Relaxed structures from a DFT study of N on O's site in amorphous In-Ga oxide (In:Ga = 1:1)

They can include metastable forms and reference structures, such as a clean host or a free molecule. Learned potentials proposed many of the starting structures, and made any amorphous part.

A periodic cell (Ga36In36NO107, charge -1), relaxed in r2SCAN:
180
Lattice="13.1988 0 0 0 13.1988 0 0 0 13.1988" pbc="T T T"
O 6.316 3.491 0.092
Ga 7.463 12.249 0.108
In 12.352 9.649 0.191
In 7.045 7.546 0.265
In 4.884 10.024 0.259
O 0.642 3.824 0.419
Ga 10.507 12.976 0.379
Ga 6.025 1.652 0.521
Ga 5.087 4.769 0.531
O 2.322 6.177 0.641
O 9.056 6.93 0.584
O 3.023 9.031 0.684
O 11.828 11.746 0.821
O 1.541 11.903 1.03
O 10.961 3.486 1.24
O 12.962 1.175 1.288
In 8.913 2.9 1.288
In 12.401 5.005 1.295
O 6.571 9.227 1.388
O 5.862 6.133 1.546
O 9.812 0.956 1.617
O 4.772 0.949 1.73
O 12.069 6.96 1.701
O 4.031 11.196 1.666
Ga 13.188 12.59 1.713
O 3.882 4.044 1.816
O 10.736 9.29 1.788
O 0.554 9.414 1.784
Ga 10.212 7.499 1.93
Ga 2.316 10.315 1.878
O 7.112 12.214 1.908
O 7.221 1.954 2.141
Ga 11.867 2.28 2.299
Ga 4.004 2.339 2.609
In 2.851 5.886 2.625
Ga 13.151 8.005 2.847
O 8.323 4.21 2.901
In 5.243 12.259 2.905
O 12.939 3.708 3.031
Ga 6.944 9.314 3.149
In 8.359 0.285 3.178
O 2.381 1.806 3.32
Ga 5.884 6.317 3.42
O 1.089 6.717 3.484
O 13.005 12.322 3.497
N 9.976 6.908 3.638
O 4.21 7.105 3.613
In 10.639 10.265 3.609
Ga 6.94 3.121 3.683
O 2.433 10.154 3.739
O 9.992 12.25 3.69
Ga 1.263 3.196 3.847
O 11.39 1.567 3.853
O 6.997 7.648 3.937
Ga 9.42 5.203 3.995
O 5.62 10.233 4.028
O 5.142 2.547 4.056
O 8.555 9.786 4.124
O 2.502 4.514 4.227
O 12.505 9.044 4.248
Ga 11.503 12.996 4.474
O 8.036 1.913 4.645
O 6.128 4.843 4.556
O 7.018 12.522 4.646
O 4.259 12.928 4.622
In 4.01 8.982 4.709
In 0.682 10.803 4.684
O 10.483 4.148 5.068
In 2.519 0.776 5.202
In 8.835 7.793 5.175
O 0.804 2.306 5.449
In 4.273 3.803 5.495
In 1.393 6.226 5.532
O 11.632 11.074 5.466
In 11.905 2.658 5.584
O 8.495 5.777 5.76
O 2.547 8.005 5.8
In 7.596 10.794 5.751
Ga 5.637 13.018 5.811
O 1.383 12.452 5.884
O 11.536 0.53 6.155
O 0.007 4.703 6.293
Ga 7.754 1.873 6.454
Ga 6.883 5.242 6.535
In 12.165 9.065 6.465
O 3.244 2.197 6.601
O 10.297 8.311 6.59
O 5.992 1.353 6.721
Ga 9.7 4.371 6.733
O 2.9 5.068 6.689
O 5.499 6.74 6.663
O 4.976 9.534 6.65
O 0.826 10.097 6.717
O 7.69 8.868 6.83
O 8.058 3.579 6.977
O 0.229 7.409 7.049
O 5.471 4.195 7.158
O 9.101 11.312 7.219
O 6.329 11.799 7.188
In 1.543 3.394 7.25
In 11.084 12.113 7.328
O 10.996 3.078 7.426
Ga 1.912 8.696 7.426
O 3.762 12.574 7.377
Ga 6.053 8.276 7.487
Ga 1.879 11.69 7.479
O 8.765 0.895 7.639
Ga 4.066 6.088 7.691
Ga 4.697 10.966 7.835
In 12.345 5.779 7.944
O 10.275 5.534 8.065
O 2.936 10.249 8.136
In 4.506 1.205 8.248
In 9.412 9.338 8.208
O 11.518 10.219 8.281
Ga 10.212 1.8 8.436
O 2.948 7.414 8.393
O 7.251 5.593 8.464
In 7.853 12.418 8.691
O 0.979 4.826 8.805
O 11.301 0.37 8.921
O 1.082 2.148 8.981
Ga 5.873 4.226 9.012
O 0.946 12.141 9.03
Ga 8.852 6.109 9.124
O 4.442 2.983 9.24
O 5.912 8.19 9.324
O 4.571 5.545 9.411
O 1.116 9.025 9.422
O 6.268 0.382 9.645
O 9.354 7.793 9.617
In 1.496 6.867 9.744
O 8.271 10.507 9.701
O 4.981 10.81 9.725
Ga 1.5 0.545 9.825
O 12.523 6.799 9.822
In 12.835 10.459 9.939
O 3.345 0.575 9.971
O 9.577 2.538 9.993
Ga 0.782 3.64 10.198
In 2.945 9.81 10.251
O 8.9 13.065 10.442
O 6.768 3.438 10.466
Ga 10.739 0.011 10.635
In 6.614 9.644 10.672
In 7.779 1.592 10.816
In 4.943 6.931 10.836
O 11.205 11.446 10.82
O 8.974 5.439 10.888
O 12.391 3.164 11.008
In 4.851 12.636 11.036
In 3.965 2.668 11.182
O 2.942 7.803 11.196
In 10.479 3.889 11.341
O 1.107 5.477 11.35
O 1.914 2.949 11.54
In 9.553 10.381 11.501
O 0.968 0.282 11.618
Ga 12.714 6.516 11.632
In 9.71 7.284 11.779
O 3.241 11.277 11.756
Ga 7.43 4.459 11.858
O 11.025 8.907 11.93
O 0.518 10.503 11.863
O 8.141 8.832 11.97
O 6.417 5.985 12.102
O 5.442 8.534 12.112
O 11.185 0.869 12.206
O 4.853 1.194 12.245
O 3.91 4.593 12.26
O 6.191 11.348 12.257
O 11.323 5.64 12.393
Ga 1.585 11.89 12.374
O 8.816 3.375 12.496
In 0.007 1.959 12.552
O 0.315 7.862 12.571
Ga 2.071 4.611 12.725
O 7.433 0.831 12.789
Ga 2.104 7.794 12.935
O 9.2 11.739 13.053

A periodic cell (Ga36In36NO107, charge -1), relaxed in HSE06:
180
Lattice="13.1988 0 0 0 13.1988 0 0 0 13.1988" pbc="T T T"
O 6.284 3.488 0.077
Ga 7.436 12.258 0.093
In 12.349 9.646 0.19
In 7.051 7.531 0.267
In 4.911 9.993 0.289
O 0.617 3.818 0.389
Ga 10.477 12.96 0.377
Ga 6.007 1.658 0.518
Ga 5.065 4.758 0.553
O 2.321 6.171 0.649
O 9.059 6.945 0.587
O 3.031 9.028 0.668
O 11.798 11.736 0.822
O 1.51 11.888 0.999
O 12.975 1.163 1.266
In 8.944 2.876 1.326
O 10.987 3.457 1.275
In 12.386 5.001 1.255
O 6.583 9.199 1.397
O 5.874 6.118 1.549
O 9.739 0.907 1.605
O 4.003 11.218 1.602
O 4.753 0.979 1.736
O 12.066 6.931 1.731
Ga 13.166 12.576 1.694
O 3.873 4.059 1.849
O 10.749 9.277 1.813
O 0.552 9.394 1.762
Ga 2.303 10.312 1.846
Ga 10.214 7.493 1.941
O 7.058 12.233 1.89
O 7.21 1.97 2.134
Ga 11.974 2.31 2.316
Ga 4 2.357 2.637
In 2.839 5.894 2.636
Ga 13.15 8.004 2.848
O 8.36 4.176 2.938
In 5.189 12.253 2.875
O 13.005 3.735 3.013
In 8.321 0.258 3.167
Ga 6.921 9.316 3.17
O 2.388 1.835 3.38
Ga 5.884 6.32 3.426
O 1.108 6.746 3.505
O 12.98 12.293 3.475
N 9.946 6.907 3.641
O 4.208 7.107 3.599
In 10.631 10.262 3.61
Ga 6.947 3.114 3.689
O 2.419 10.16 3.707
O 9.97 12.238 3.688
O 11.438 1.555 3.829
Ga 1.277 3.228 3.913
O 5.539 10.228 3.943
Ga 9.438 5.195 4.021
O 6.977 7.66 3.964
O 5.141 2.581 4.072
O 8.541 9.786 4.133
O 12.514 9.06 4.24
O 2.518 4.543 4.258
Ga 11.487 12.979 4.448
O 8.009 1.872 4.643
O 6.145 4.855 4.564
O 4.285 12.947 4.61
In 3.989 8.987 4.685
In 0.688 10.813 4.665
O 7.037 12.473 4.66
O 10.52 4.143 5.083
In 2.557 0.789 5.226
In 8.832 7.79 5.176
O 0.779 2.34 5.493
In 4.289 3.822 5.52
In 1.416 6.249 5.544
O 11.616 11.071 5.457
In 11.878 2.597 5.602
O 8.519 5.78 5.779
O 2.561 8.016 5.807
In 7.679 10.813 5.784
Ga 5.657 12.985 5.808
O 1.415 12.46 5.855
O 11.511 0.505 6.13
O 0.048 4.768 6.314
In 12.166 9.086 6.444
Ga 7.746 1.865 6.455
Ga 6.906 5.234 6.546
O 3.24 2.219 6.611
O 10.295 8.351 6.573
O 4.979 9.535 6.63
O 5.993 1.321 6.723
Ga 9.726 4.364 6.741
O 2.925 5.076 6.712
O 5.521 6.732 6.7
O 0.834 10.116 6.691
O 7.704 8.885 6.835
O 8.082 3.571 6.943
O 0.233 7.456 7.049
O 5.504 4.177 7.169
O 6.35 11.777 7.193
In 1.54 3.427 7.259
O 9.125 11.319 7.257
In 11.096 12.11 7.328
O 10.978 3.04 7.429
Ga 1.903 8.707 7.423
O 3.783 12.577 7.359
Ga 6.062 8.293 7.473
Ga 1.883 11.692 7.457
O 8.736 0.898 7.662
Ga 4.077 6.103 7.713
Ga 4.703 10.962 7.821
In 12.374 5.825 7.945
O 10.315 5.526 8.067
O 2.937 10.258 8.117
In 4.516 1.21 8.244
In 9.429 9.336 8.217
O 11.541 10.225 8.263
O 2.938 7.416 8.395
Ga 10.182 1.79 8.463
O 7.29 5.571 8.469
In 7.846 12.407 8.704
O 0.973 4.836 8.823
O 11.274 0.357 8.92
O 1.072 2.164 8.971
Ga 5.896 4.229 9.024
O 0.938 12.162 8.992
Ga 8.887 6.102 9.124
O 4.493 2.964 9.272
O 5.917 8.205 9.316
O 4.598 5.551 9.42
O 1.133 9.049 9.427
O 9.382 7.789 9.608
O 6.255 0.36 9.652
O 8.268 10.497 9.709
O 4.974 10.801 9.715
Ga 1.496 0.557 9.801
O 12.552 6.824 9.823
In 1.509 6.883 9.76
O 3.338 0.581 9.943
In 12.844 10.479 9.917
O 9.568 2.524 10.028
Ga 0.761 3.639 10.196
In 2.968 9.806 10.225
O 8.883 13.07 10.432
O 6.814 3.443 10.468
Ga 10.718 13.179 10.633
In 6.61 9.651 10.671
In 7.747 1.574 10.798
In 4.974 6.948 10.824
O 11.168 11.41 10.776
O 9.001 5.445 10.888
O 12.372 3.169 11.017
In 4.821 12.631 11.031
In 3.939 2.657 11.188
O 2.962 7.807 11.19
In 10.462 3.889 11.355
O 1.111 5.494 11.354
O 1.898 2.951 11.524
In 9.545 10.355 11.511
O 0.958 0.291 11.589
Ga 12.72 6.528 11.63
O 3.19 11.294 11.689
In 9.7 7.276 11.785
Ga 7.422 4.447 11.889
O 0.453 10.531 11.855
O 8.132 8.813 11.955
O 11 8.89 11.974
O 6.428 5.991 12.093
O 5.452 8.537 12.11
O 11.181 0.827 12.201
O 4.826 1.182 12.239
O 3.891 4.556 12.288
O 6.162 11.342 12.257
Ga 1.557 11.892 12.344
O 11.342 5.639 12.393
In 13.191 1.946 12.532
O 8.833 3.441 12.565
O 0.328 7.868 12.567
Ga 2.056 4.609 12.723
O 7.4 0.835 12.767
Ga 2.115 7.782 12.93
O 9.165 11.732 13.03
